Relaxed surfaces of CaNi2O4 (P21/m)

Miller indices refer to the conventional cell with roughly a = 5.0 Å, b = 5.8 Å, c = 5.6 Å, beta = 107.4°. A slab's termination, or an adsorbate's site, needn't be the most stable one. Unless it was free, the lattice is the bulk crystal's, which may come from another functional.

A (12-2) slab (12 Ca, 24 Ni and 48 O atoms), relaxed in r2SCAN with the first 28 atoms held:
84
Lattice="8.049 0 0 -1.8558 9.8171 0 0 0 25.6488" pbc="T T F"
Ca 0.304 5.917 11.459
O 0.749 2.13 11.74
O 3.825 7.109 11.747
Ni 1.095 0.128 11.773
O 2.993 0.798 11.793
Ni 2.569 2.647 11.837
O 6.058 5.701 11.762
Ni 5.666 7.556 11.837
O 4.389 3.165 11.935
O 2.146 4.496 11.881
Ni 4.043 5.166 11.901
O -0.542 8.003 11.927
O 5.274 9.411 11.912
Ca 2.978 9.195 12.215
Ca 7.299 1.394 13.434
O 5.003 1.178 13.737
O 2.77 2.586 13.722
Ni 6.234 5.423 13.747
O 5.888 7.425 13.714
Ni 4.611 3.033 13.812
O 0.082 6.093 13.767
Ni -0.341 7.942 13.812
Ni 2.988 0.644 13.876
O 6.452 3.48 13.902
O 4.219 4.888 13.886
O 1.479 8.459 13.909
O -0.765 9.791 13.856
Ca 1.924 4.672 14.189
Ca 4.095 4.992 7.625
O 4.746 1.178 7.807
O 1.774 4.91 7.817
O -0.288 6.256 7.849
O 6.102 3.784 7.892
O 1.262 8.648 7.87
Ni 3.15 9.164 7.877
O 4.946 9.753 7.87
Ni 6.462 1.848 7.954
O 0.194 2.501 8.009
Ni -0.089 4.376 7.96
Ni 1.503 6.782 7.971
O 3.417 7.236 7.955
Ca -1.091 8.382 8.234
Ca 3.18 0.652 9.453
O 0.897 0.407 9.74
Ni 2.108 4.665 9.825
O 4.039 5.3 9.796
O 6.747 1.812 9.946
Ni 0.501 2.275 9.87
O 2.366 2.722 9.947
O 0.124 4.123 9.943
O 1.854 6.655 9.919
Ni 3.634 7.164 9.871
O 5.466 7.688 9.95
O 3.196 8.995 9.9
Ni 5.088 9.688 9.934
Ca 5.892 3.893 10.263
Ca 4.385 6.696 15.385
Ni 5.189 0.901 15.715
O 7.081 1.594 15.749
O 4.811 2.901 15.699
O 0.374 3.934 15.729
O 2.104 6.466 15.706
O -0.138 7.867 15.702
O 3.53 8.777 15.703
Ni 6.643 3.425 15.778
Ni 0.12 5.924 15.824
Ni 1.727 8.314 15.779
O 3.187 0.365 15.909
O 6.238 5.289 15.853
Ca 0.904 0.12 16.196
Ca 3.319 2.207 17.415
O 2.034 8.088 17.64
O 6.86 3.353 17.694
Ni 0.725 3.807 17.678
Ni 2.317 6.213 17.689
Ni 3.815 8.741 17.694
O 5.331 0.836 17.778
Ni 7.127 1.425 17.771
O 0.966 1.941 17.779
O 2.516 4.333 17.8
O 0.454 5.679 17.832
O 4.175 6.806 17.757
O 5.531 9.411 17.842
Ca 6.182 5.597 18.024

A (201) slab (24 Ca, 48 Ni and 96 O atoms), relaxed in r2SCAN with the first 56 atoms held:
168
Lattice="5.7333 0 0 0 27.3559 0 0 0 25.5371" pbc="T T F"
Ca 1.433 3.233 11.489
Ca 1.433 16.911 11.489
Ni 1.433 0.081 11.688
O 1.433 5.601 11.717
O 0.022 12.219 11.679
O 2.845 12.219 11.679
Ni 1.433 13.759 11.688
O 1.433 19.279 11.717
O 0.022 25.897 11.679
O 2.845 25.897 11.679
O 4.3 5.597 11.79
Ni 0 6.839 11.774
Ni 2.867 6.839 11.774
O 1.433 8.081 11.757
O 4.3 8.077 11.83
O 4.3 19.275 11.79
Ni 0 20.517 11.774
Ni 2.867 20.517 11.774
O 1.433 21.759 11.757
O 4.3 21.755 11.83
O 2.889 1.459 11.868
O 5.711 1.459 11.868
Ni 4.3 13.597 11.859
O 2.889 15.137 11.868
O 5.711 15.137 11.868
Ni 4.3 27.275 11.859
Ca 4.3 10.445 12.058
Ca 4.3 24.123 12.058
Ca 1.433 11.623 13.479
Ca 1.433 25.301 13.479
O 1.433 0.314 13.707
O 1.433 2.793 13.747
O 0.022 6.931 13.669
O 2.845 6.931 13.669
Ni 1.433 8.472 13.678
O 1.433 13.992 13.707
O 1.433 16.471 13.747
O 0.022 20.609 13.669
O 2.845 20.609 13.669
Ni 1.433 22.15 13.678
O 4.3 0.31 13.78
Ni 0 1.552 13.763
Ni 2.867 1.552 13.763
O 4.3 2.789 13.82
Ni 4.3 8.309 13.849
O 4.3 13.988 13.78
Ni 0 15.23 13.763
Ni 2.867 15.23 13.763
O 4.3 16.467 13.82
Ni 4.3 21.987 13.849
O 2.889 9.85 13.858
O 5.711 9.85 13.858
O 2.889 23.528 13.858
O 5.711 23.528 13.858
Ca 4.3 5.158 14.048
Ca 4.3 18.836 14.048
Ca 1.433 0.244 7.617
O 1.433 2.511 7.642
Ca 1.433 13.922 7.617
O 1.433 16.189 7.642
O 4.3 2.568 7.736
O 4.3 16.246 7.736
O 0.068 9.291 7.811
O 2.799 9.291 7.811
Ni 1.433 10.592 7.822
O 0.068 22.969 7.811
O 2.799 22.969 7.811
Ni 1.433 24.27 7.822
Ni 0.006 3.75 7.854
Ni 2.861 3.75 7.854
O 1.433 4.997 7.95
O 4.3 5.037 7.85
Ni 4.3 10.547 7.878
O 0.094 11.939 7.89
O 2.773 11.939 7.89
Ni 0.006 17.428 7.854
Ni 2.861 17.428 7.854
O 1.433 18.675 7.95
O 4.3 18.715 7.85
Ni 4.3 24.225 7.878
O 0.094 25.617 7.89
O 2.773 25.617 7.89
Ca 4.3 7.468 8.069
Ca 4.3 21.146 8.069
Ca 1.433 8.509 9.533
Ca 1.433 22.187 9.533
Ni 1.433 5.32 9.769
O 1.433 10.881 9.822
O 4.3 10.905 9.798
Ni 0.01 12.116 9.789
Ni 2.857 12.116 9.789
O 1.433 13.37 9.765
O 4.3 13.356 9.804
Ni 1.433 18.998 9.769
O 1.433 24.559 9.822
O 4.3 24.583 9.798
Ni 0.01 25.794 9.789
Ni 2.857 25.794 9.789
O 1.433 27.048 9.765
O 4.3 27.034 9.804
O 0.024 3.899 9.871
O 2.843 3.899 9.871
Ni 4.3 5.223 9.862
O 2.878 6.726 9.861
O 5.722 6.726 9.861
O 0.024 17.577 9.871
O 2.843 17.577 9.871
Ni 4.3 18.901 9.862
O 2.878 20.404 9.861
O 5.722 20.404 9.861
Ca 4.3 2.112 10.026
Ca 4.3 15.79 10.026
Ca 1.433 6.279 15.511
Ca 1.433 19.957 15.511
O 0.011 1.665 15.676
O 2.855 1.665 15.676
Ni 1.433 3.167 15.675
O 2.89 4.492 15.666
O 5.71 4.492 15.666
O 1.433 8.712 15.733
Ni 2.877 9.952 15.748
Ni 5.723 9.952 15.748
O 1.433 11.163 15.739
O 4.3 11.187 15.715
O 0.011 15.343 15.676
O 2.855 15.343 15.676
Ni 1.433 16.845 15.675
O 2.89 18.17 15.666
O 5.71 18.17 15.666
O 1.433 22.39 15.733
Ni 2.877 23.63 15.748
Ni 5.723 23.63 15.748
O 1.433 24.841 15.739
O 4.3 24.865 15.715
Ni 4.3 3.07 15.768
O 4.3 8.698 15.772
Ni 4.3 16.748 15.768
O 4.3 22.376 15.772
Ca 4.3 13.559 16.004
Ca 4.3 27.237 16.004
Ca 1.433 0.922 17.468
Ca 1.433 14.6 17.468
O 4.3 3.394 17.587
O 2.961 10.129 17.648
O 5.639 10.129 17.648
O 4.3 17.072 17.587
O 2.961 23.807 17.648
O 5.639 23.807 17.648
O 1.433 3.354 17.687
Ni 2.872 4.641 17.683
Ni 5.728 4.641 17.683
Ni 1.433 11.521 17.659
Ni 4.3 11.476 17.715
O 2.934 12.778 17.726
O 5.666 12.778 17.726
O 1.433 17.032 17.687
Ni 2.872 18.319 17.683
Ni 5.728 18.319 17.683
Ni 1.433 25.199 17.659
Ni 4.3 25.154 17.715
O 2.934 26.456 17.726
O 5.666 26.456 17.726
O 1.433 5.822 17.801
O 1.433 19.5 17.801
O 4.3 5.879 17.895
Ca 4.3 8.147 17.92
O 4.3 19.557 17.895
Ca 4.3 21.825 17.92

A (101) slab (16 Ca, 32 Ni and 64 O atoms), relaxed in r2SCAN with the first 40 atoms held:
112
Lattice="5.7333 0 0 0 17.2464 0 0 0 27.6442" pbc="T T F"
O 2.889 4.631 12
O 5.711 4.631 12
O 2.889 13.254 12
O 5.711 13.254 12
Ni 1.433 3.249 12.142
Ni 1.433 11.872 12.142
Ni 4.3 3.13 12.346
Ni 4.3 11.753 12.346
O 0.022 1.748 12.488
O 2.845 1.748 12.488
O 0.022 10.371 12.488
O 2.845 10.371 12.488
Ca 4.3 0.11 13.267
Ca 4.3 8.733 13.267
O 1.433 6.363 13.519
O 1.433 14.986 13.519
O 4.3 6.376 13.592
O 4.3 14.999 13.592
Ni 0 5.158 13.822
Ni 2.867 5.158 13.822
Ni 0 13.781 13.822
Ni 2.867 13.781 13.822
O 1.433 3.941 14.053
O 4.3 3.954 14.125
O 1.433 12.564 14.053
O 4.3 12.577 14.125
Ca 1.433 1.584 14.378
Ca 1.433 10.207 14.378
O 2.889 8.569 15.156
O 5.711 8.569 15.156
O 2.889 17.192 15.156
O 5.711 17.192 15.156
Ni 1.433 7.186 15.298
Ni 1.433 15.81 15.298
Ni 4.3 7.068 15.502
Ni 4.3 15.691 15.502
O 0.022 5.685 15.645
O 2.845 5.685 15.645
O 0.022 14.309 15.645
O 2.845 14.309 15.645
Ca 1.358 2.404 8.105
Ca 1.358 11.027 8.105
O 0.116 4.196 8.154
O 2.658 4.201 8.217
O 0.116 12.82 8.154
O 2.658 12.824 8.217
Ni 1.416 5.347 8.53
Ni 1.416 13.97 8.53
O 0.059 0.575 8.891
O 2.795 0.599 8.887
O 0.059 9.199 8.891
O 2.794 9.222 8.887
Ni 4.294 7.883 9.114
Ni 1.441 7.975 9.087
Ni 4.294 16.507 9.114
Ni 1.441 16.598 9.087
O 0.181 6.607 9.216
O 0.181 15.23 9.216
O 2.716 6.634 9.258
O 2.716 15.257 9.257
Ca 4.308 4.67 9.678
Ca 4.309 13.293 9.678
O 1.428 2.363 10.394
O 4.299 2.371 10.437
O 1.428 10.987 10.394
O 4.299 10.994 10.437
Ni 0.002 1.177 10.698
Ni 2.858 1.181 10.696
Ni 0.002 9.8 10.698
Ni 2.858 9.804 10.696
O 1.43 8.604 11.004
O 4.298 8.587 10.966
O 1.43 17.228 11.004
O 4.298 17.21 10.966
Ca 1.446 6.254 11.307
Ca 1.446 14.877 11.307
Ca 4.313 4.062 16.338
Ca 4.313 12.685 16.338
O 4.297 1.712 16.641
O 4.297 10.335 16.641
O 1.432 1.73 16.678
O 1.432 10.353 16.678
Ni 2.869 0.516 16.946
Ni 5.724 0.512 16.949
Ni 2.869 9.139 16.946
Ni 5.724 9.136 16.949
O 1.432 7.946 17.208
O 1.432 16.569 17.208
O 4.294 7.953 17.251
O 4.294 16.576 17.251
Ca 1.442 5.647 17.967
Ca 1.442 14.27 17.966
O 3.047 3.71 18.429
O 5.582 3.683 18.387
O 3.047 12.333 18.428
O 5.582 12.306 18.387
Ni 1.427 2.433 18.53
Ni 1.427 11.056 18.53
Ni 4.308 2.342 18.557
Ni 4.308 10.965 18.557
O 2.926 1.118 18.754
O 5.661 1.095 18.757
O 2.926 9.741 18.754
O 5.661 9.718 18.757
Ni 4.283 4.97 19.114
Ni 4.283 13.593 19.114
O 5.525 6.116 19.427
O 5.525 14.739 19.427
O 2.982 6.12 19.49
Ca 4.224 7.913 19.539
O 2.982 14.743 19.49
Ca 4.225 16.536 19.539

A (100) slab (8 Ca, 16 Ni and 32 O atoms, net moment 3.6 μB), relaxed in r2SCAN with the first 28 atoms held:
56
Lattice="5.6494 0 0 0 5.7333 0 0 0 33.2422" pbc="T T F"
Ca 0.12 4.3 12.327
O 3.976 0.022 12.597
O 3.976 2.845 12.597
Ni 2.538 1.433 13.149
Ni 2.75 4.3 13.251
O 1.312 2.889 13.803
O 1.312 5.711 13.803
Ca 5.168 1.433 14.072
O 3.031 1.433 15.12
O 3.061 4.3 15.187
Ni 1.893 0 15.609
Ni 1.893 2.867 15.609
O 0.725 1.433 16.03
O 0.754 4.3 16.098
Ca 4.267 4.3 17.145
O 2.474 0.022 17.415
O 2.474 2.845 17.415
Ni 1.035 1.433 17.966
Ni 1.247 4.3 18.068
O 5.459 2.889 18.62
O 5.459 5.711 18.62
Ca 3.665 1.433 18.89
O 1.529 1.433 19.937
O 1.558 4.3 20.004
Ni 0.39 0 20.426
Ni 0.39 2.867 20.426
O 4.871 1.433 20.848
O 4.901 4.3 20.915
Ca 1.148 4.3 7.542
O 5.18 0.059 7.818
O 5.18 2.808 7.818
Ni 3.938 1.433 8.145
Ni 4.017 4.3 8.307
O 2.676 0.04 8.356
O 2.676 2.827 8.356
Ca 0.903 1.433 9.236
O 4.37 1.433 10.106
O 4.425 4.3 10.22
Ni 3.302 0 10.727
Ni 3.302 2.867 10.727
O 2.121 1.433 11.163
O 2.153 4.3 11.226
Ca 2.708 4.3 21.929
O 0.914 0.023 22.243
O 0.914 2.843 22.243
Ni 5.212 1.433 22.701
Ni 5.324 4.3 22.774
O 3.985 2.869 23.156
O 3.985 5.73 23.156
Ca 2.254 1.433 23.896
O 0.055 1.433 24.479
O 0.117 4.3 24.537
Ni 4.637 2.891 25.113
Ni 4.637 5.709 25.113
O 3.625 1.433 25.684
O 3.708 4.3 25.748
